Relaxed structures: amorphous Ta91Te9 oxide

A learned potential made each cell by melting and quenching, and DFT then relaxed it at 0 K.

A cell of the glass, with its volume free (O71Ta26Te3), relaxed in r2SCAN+rVV10:
100
Lattice="11.3692 0 0 0 11.3692 0 0 0 11.3692" pbc="T T T"
O 5.443 0.485 0
O 9.838 4.448 0.038
O 9.832 1.485 0.111
O 0.643 2.615 0.315
O 4.293 9.563 0.329
O 3.156 3.485 0.874
O 7.361 5.772 0.895
O 3.596 6.111 1.088
Te 6.567 7.609 1.13
Ta 10.166 3.014 1.156
O 8.063 3.236 1.269
O 9.914 8.754 1.271
O 2.659 0.902 1.441
Ta 5.194 10.817 1.608
O 0.855 6.552 1.842
Te 2.491 7.522 1.77
O 6.521 9.617 1.778
Ta 4.158 4.542 2.099
O 1.097 9.612 2.082
O 5.566 3.309 2.18
O 6.262 0.818 2.494
O 11.274 3.959 2.457
O 0.33 1.066 2.66
O 7.627 7.609 2.728
Ta 7.165 2.427 2.862
Ta 10.715 9.185 2.872
O 3.731 10.386 2.852
Ta 1.993 11.198 2.865
O 9.247 2.109 2.983
O 9.205 5.494 3.24
Ta 11.069 5.668 3.201
O 5.378 5.954 3.227
O 9.397 10.546 3.331
O 3.138 4.562 3.614
O 2.811 7.211 3.584
Ta 7.372 5.98 3.719
Ta 10.291 0.757 3.826
O 10.752 7.639 3.825
O 7.053 4.075 4.026
O 0.393 10.458 4.198
O 2.403 0.628 4.555
O 7.23 1.872 4.767
O 0.396 5.271 4.847
Ta 3.819 6.045 4.899
O 4.788 1.903 5.412
O 7.567 6.395 5.451
O 10.727 0.903 5.642
O 5.017 4.732 5.575
O 4.47 7.707 5.609
Ta 6.266 3.236 5.782
O 1.778 9.193 6.009
Ta 3.422 0.938 6.154
O 2.42 6.068 6.181
O 10.138 9.681 6.248
O 4.195 10.486 6.214
Ta 0.405 10.594 6.216
O 9.957 5.442 6.661
Ta 0.485 5.829 6.739
O 2.685 2.764 6.796
O 7.718 3.921 6.761
Ta 3.46 8.873 6.773
O 1.528 0.569 7.116
Ta 8.215 5.717 7.335
O 0.073 7.482 7.465
O 5.427 3.166 7.643
O 8.519 7.647 7.562
Te 0.532 2.421 7.789
O 6.288 6.098 7.764
O 4.133 0.977 8.015
O 0.701 4.496 8.003
Ta 9.929 8.754 7.984
O 0.262 10.06 8.178
O 4.051 7.626 8.263
Ta 3.73 3.075 8.39
O 2.821 9.698 8.496
O 10.486 1.508 8.829
O 3.521 4.908 8.838
O 7.11 0.802 8.907
O 9.118 10.253 8.967
Ta 5.074 5.974 9.1
O 1.804 2.508 9.228
O 8.457 5.343 9.224
O 5.237 10.137 9.284
Ta 5.388 0.623 9.502
O 10.23 8.114 9.781
Ta 8.891 0.996 9.881
Ta 1.194 10.115 9.869
Ta 3.976 8.852 9.96
O 4.143 2.257 10.114
O 8.057 2.723 10.09
O 6.019 4.769 10.219
O 2.177 0.213 10.388
O 5.097 7.346 10.441
O 2.101 8.589 10.592
Ta 7.891 4.487 10.845
Ta 9.279 9.372 10.899
O 11.06 10.371 10.921
O 7.739 8.226 11.149
O 8.303 11.003 11.141
Ta 2.312 2.058 11.28

A cell of the glass, with its volume free (O69Ta26Te2), relaxed in r2SCAN+rVV10:
97
Lattice="11.1618 0 0 0 11.1618 0 0 0 11.1618" pbc="T T T"
O 0.573 4.932 0.06
Ta 7.01 7.514 0.084
Ta 0.237 0.905 0.187
O 4.027 1.033 0.193
O 9.899 6.489 0.18
O 3.209 9.458 0.256
Ta 7.964 10.659 0.31
O 6.393 0.421 0.439
O 5.22 7.748 0.433
Ta 2.43 3.928 0.456
O 1.687 2.282 0.577
Ta 5.529 2.189 0.717
Ta 3.326 7.687 0.911
O 4.156 3.566 1.094
O 10.525 2.269 1.181
O 1.278 7.79 1.177
Ta 0.048 6.201 1.539
O 7.539 9.161 1.476
O 7.67 6.609 1.606
O 0.528 10.64 1.594
O 8.643 0.653 1.675
Te 8.733 2.561 1.915
O 1.842 5.046 2.077
O 6.599 2.404 2.206
O 9.985 8.092 2.288
O 10.046 5.088 2.631
O 3.625 7.354 2.665
Ta 0.462 9.118 2.659
Ta 8.005 7.949 2.984
O 0.724 6.875 3.435
O 9.372 2.289 3.633
O 6.206 7.646 3.55
O 2.133 9.362 3.614
Ta 2.281 5.67 3.907
O 4.157 5.312 4.029
O 4.86 0.424 4.301
O 8.669 6.797 4.34
O 8.079 9.453 4.308
O 10.821 9.772 4.263
Te 9.876 5.393 4.563
Ta 4.802 7.046 4.634
O 1.534 4.368 4.949
O 8.426 4.294 4.983
O 2.791 7.13 5.111
O 7.005 2.046 5.249
O 4.482 8.844 5.429
Ta 2.654 9.247 5.407
Ta 8.863 2.384 5.545
Ta 9.394 9.869 5.518
O 9.465 0.596 5.558
Ta 5.409 1.213 5.748
O 2.523 11.087 6.022
O 4.101 2.616 6.106
O 10.581 3.19 6.073
O 5.654 6.341 6.13
O 9.929 8.23 6.346
O 0.308 5.94 6.684
O 1.384 8.636 6.65
Ta 0.858 4.094 6.886
O 6.004 10.956 6.955
O 1.878 2.431 7.42
O 2.723 4.803 7.379
O 8.489 2.343 7.547
O 8.659 10.207 7.453
O 0.086 0.136 7.592
O 7.314 4.889 7.743
Ta 0.039 7.636 7.661
Ta 1.939 0.453 7.756
O 6.717 8.188 7.806
Ta 3.887 3.09 7.925
O 5.779 2.491 7.963
Ta 6.059 6.376 8.019
Ta 6.794 9.999 8.366
O 2.851 10.097 8.442
O 4.851 4.788 8.532
O 9.857 6.51 8.639
O 4.356 7.189 8.634
O 3.606 1.315 8.701
Ta 7.382 3.287 8.687
O 0.185 4.211 8.663
O 1.511 6.883 8.861
O 10.718 9.09 8.878
Ta 9.904 10.803 8.924
Ta 3.067 5.876 9.018
O 7.949 0.144 9.5
O 5.293 10.226 9.499
O 10.481 1.359 9.739
O 2.848 3.916 9.736
O 6.859 6.322 9.848
O 8.789 4.014 9.931
Ta 10.215 5.184 9.867
O 1.615 0.284 10.067
Ta 3.568 10.835 10.15
O 7.638 8.993 10.173
O 6.479 2.933 10.477
O 9.92 10.527 10.931
O 3.118 6.073 11.023

A cell of the glass, with its volume free (O71Ta26Te3), relaxed in r2SCAN+rVV10:
100
Lattice="11.2208 0 0 0 11.2208 0 0 0 11.2208" pbc="T T T"
O 9.471 1.349 0.105
O 11.154 7.125 0.145
O 2.548 6.909 0.702
O 5.52 3.961 0.834
O 8.039 3.272 0.874
O 11.171 3.889 0.946
O 1.719 9.476 0.937
Ta 6.042 8.42 1.036
Ta 9.274 9.211 1.002
Ta 7.223 4.949 1.072
Ta 3.147 10.693 1.143
O 2.557 4.091 1.151
O 7.995 7.917 1.189
Ta 7.852 1.404 1.348
O 3.872 1.353 1.369
O 4.688 9.734 1.553
O 8.232 10.651 1.618
Ta 4.065 3.161 1.652
Ta 1.122 7.759 1.652
O 8.915 5.606 1.757
O 6.096 6.465 1.833
O 10.666 8.843 2.187
Ta 10.493 4.835 2.388
O 6.462 1.949 2.639
O 9.137 1.47 2.809
O 0.445 6.216 2.757
O 2.386 11.161 2.924
O 6.891 4.596 3.09
O 2.226 8.067 3.235
O 6.257 8.404 3.218
O 4.292 3.392 3.511
O 4.065 6.205 3.74
O 10.236 3.68 3.771
Ta 6.091 6.358 3.845
Te 3.718 0.347 4.242
Ta 6.37 3.052 4.236
Te 7.462 9.575 4.348
O 0.364 1.411 4.549
O 6.366 10.976 4.529
Ta 9.713 1.795 4.568
O 2.019 3.718 4.78
O 7.716 6.641 4.783
Ta 3.213 7.866 4.834
O 3.769 9.767 4.752
O 7.987 2.676 5.018
O 5.664 4.767 5.135
Ta 3.572 4.718 5.171
O 9.468 11.143 5.235
Te 11.005 9.815 5.27
O 5.205 7.516 5.364
O 2.676 1.084 5.606
O 9.89 8.28 5.623
O 5.461 2.067 5.661
O 1.509 8.454 5.743
O 2.743 6.238 5.86
Ta 1.144 2.483 5.991
O 7.26 8.824 6.169
O 10.367 2.696 6.253
Ta 8.614 7.119 6.51
O 3.904 3.883 6.824
O 9.372 5.413 6.754
O 3.642 8.508 6.914
O 0.21 10.13 7.054
O 0.81 4.155 7.183
Ta 5.524 8.197 7.216
O 6.82 6.623 7.443
Ta 5.193 2.475 7.483
Ta 1.844 8.923 7.64
O 1.273 1.644 7.662
Ta 10.306 4.086 7.871
O 2.557 10.55 8.091
O 6.329 3.863 8.172
O 6.274 1.092 8.284
O 8.936 7.709 8.297
O 5.941 9.641 8.331
O 0.405 7.794 8.362
O 3.792 1.796 8.458
O 9.119 2.647 8.45
O 4.795 6.988 8.569
Ta 6.067 5.517 8.994
O 8.68 11.183 9.096
Ta 2.239 0.884 9.165
O 10.15 5.493 9.254
O 2.61 8.123 9.305
Ta 6.881 10.967 9.486
Ta 10.004 1.352 9.594
O 11.174 3.107 9.604
Ta 10.358 7.356 9.586
O 0.41 0.409 9.75
O 4.511 5.065 9.918
O 1.907 5.378 9.854
Ta 3.354 6.697 10.207
O 9.766 9.095 10.438
O 2.292 2.365 10.49
O 7.234 5.665 10.469
O 3.207 11.072 10.539
Ta 1.293 3.885 10.785
O 6.734 9.507 10.851
O 6.745 0.888 11.038
O 4.915 7.546 11.096

A cell of the glass, with its volume free (O71Ta26Te3), relaxed in r2SCAN+rVV10:
100
Lattice="11.4603 0 0 0 11.4603 0 0 0 11.4603" pbc="T T T"
O 8.33 1.23 0.047
Ta 8.456 6.044 0.002
Ta 1.445 5.784 0.242
O 0.201 10.281 0.295
O 7.141 7.346 0.463
Ta 3.549 8.824 0.81
O 11.354 5.122 0.903
Ta 1.515 0.137 1.061
O 2.845 4.684 1.127
O 2.728 7.104 1.075
O 5.86 1.512 1.301
O 4.932 10.123 1.32
Ta 6.732 9.021 1.36
O 8.892 5.301 1.626
O 2.256 9.831 1.628
Ta 4.27 5.805 1.658
O 5.052 7.756 1.679
O 3.198 0.719 1.835
Ta 7.776 1.13 1.84
O 0.503 1.212 2.117
O 8.512 9.003 2.071
O 6.917 10.969 2.405
Ta 4.922 0.382 2.455
O 9.44 0.549 2.544
O 5.555 4.635 2.507
O 10.589 7.197 2.602
Ta 10.503 5.064 2.804
O 7.502 2.611 3.015
O 10.341 3.189 2.996
O 0.91 5.088 3.252
O 3.513 6.188 3.339
Te 9.568 8.431 3.533
Ta 10.737 1.432 3.72
O 5.167 1.83 3.936
O 3.057 3.539 4.007
Ta 6.122 3.599 3.968
O 8.126 7.362 4.063
O 4.985 10.758 4.092
O 0.16 11.088 4.209
Ta 2.235 5.443 4.523
O 9.965 5.463 4.555
O 7.552 4.545 4.717
O 2.821 0.514 4.809
O 0.656 2.15 4.895
O 9.444 1.352 5.13
O 1.245 6.875 5.22
O 2.607 9.214 5.22
Ta 2.473 2.453 5.345
Ta 1.426 10.668 5.5
Ta 4.838 0.414 5.622
Ta 8.42 6.029 5.609
O 5.256 4.372 5.654
O 3.566 6.375 5.813
O 6.701 0.914 5.963
O 1.962 4.212 6.187
O 6.648 6.639 6.212
O 9.508 7.63 6.256
O 0.268 9.278 6.297
O 3.976 1.948 6.461
Ta 2.378 7.806 6.594
Ta 8.418 0.963 6.698
O 9.374 10.699 6.685
Ta 5.1 5.837 6.893
O 4.57 10.579 6.908
O 1.43 0.365 7.028
O 8.845 5.18 7.236
Ta 10.088 9.057 7.256
O 8.752 2.608 7.47
O 4.218 7.774 7.595
O 1.539 6.496 7.79
O 2.246 9.209 7.912
O 11.382 4.177 8.038
Ta 1.869 4.682 8.184
O 3.792 4.88 8.184
O 7.747 0.295 8.483
O 2.094 2.681 8.535
O 8.495 8.853 8.497
Ta 9.65 4.029 8.56
O 6.169 5.573 8.598
Ta 4.028 9.604 8.554
Ta 1.721 0.918 8.881
O 11.107 8.837 8.88
O 5.89 9.621 9.035
O 11.298 0.575 9.131
O 3.299 11.329 9.074
Ta 7.647 10.174 9.437
O 9.756 2.568 9.851
O 9.438 5.329 9.937
Te 5.478 4.538 10.004
O 1.68 4.944 10.083
O 9.482 10.587 10.332
O 3.611 9.004 10.445
Ta 10.935 8.832 10.732
Te 10.186 0.95 10.752
O 1.744 0.998 10.893
O 7.11 4.711 10.962
O 0.781 7.523 11.039
O 4.73 5.843 11.118
O 9.544 7.706 11.209
O 7.107 9.943 11.311
